Crystal record: Ag3AuSn4Sb4 (Pc)

Ag3AuSn4Sb4 was modelled from AuSnSb (Pbca; itself a constructed crystal) by replacing 75% of the Au by Ag in an ordered pattern.

Structure relaxed by PBEsol in the program VASP.

Computing times, on virtual CPUs of a shared Intel Xeon server
Method | k-points | One run
PBEsol (VASP) | 5×5×2 | 2.7 min on 8 CPUs
r2SCAN (VASP) | 5×5×2 | 3.4 min on 12 CPUs
One run is the wall time to compute the 24-atom cell from scratch, at fixed geometry with those k-points, plus any analysis of its bands, orbitals and charges, which differs between methods.

An atom moved by 1.2 Å as the cell relaxed, so its bonds may not be those that it was built with. The cell's proportions changed by 33% as it relaxed. In a related crystal, the density of states within 0.4 eV of E_F still moved on a denser k-mesh. The density of states is a broadened average over interpolated bands, and can be 20% or more from the value at the Fermi level itself.

Monoclinic, Pc (No. 7), with a = 7.191 Å, b = 7.446 Å, c = 10.960 Å, β = 91.2°
Sn 2a (0.144, 0.198, 0.3776), 2a (0.853, 0.689, 0.1278), 2a (0.362, 0.686, 0.3778), 2a (0.639, 0.182, 0.1203)
Sb 2a (0.135, 0.402, 0.1244), 2a (0.863, 0.094, 0.8747), 2a (0.357, 0.107, 0.6286), 2a (0.647, 0.399, 0.3695)
Ag 2a (0.001, 0.044, 0.1319), 2a (0.498, 0.537, 0.1269), 2a (0.499, 0.044, 0.3708)
Au 2a (0.003, 0.551, 0.3696)

Property | PBEsol
Formation energy (eV/atom) | 0.016
Volume per atom (Å³) | 24.45
Density of states within 0.4 eV of E_F (states/eV per atom) | 0.39

It has no band gap in PBEsol. The machine-learned potential PET-MAD-S 1.6 has no result, as it relaxes the crystal to another structure.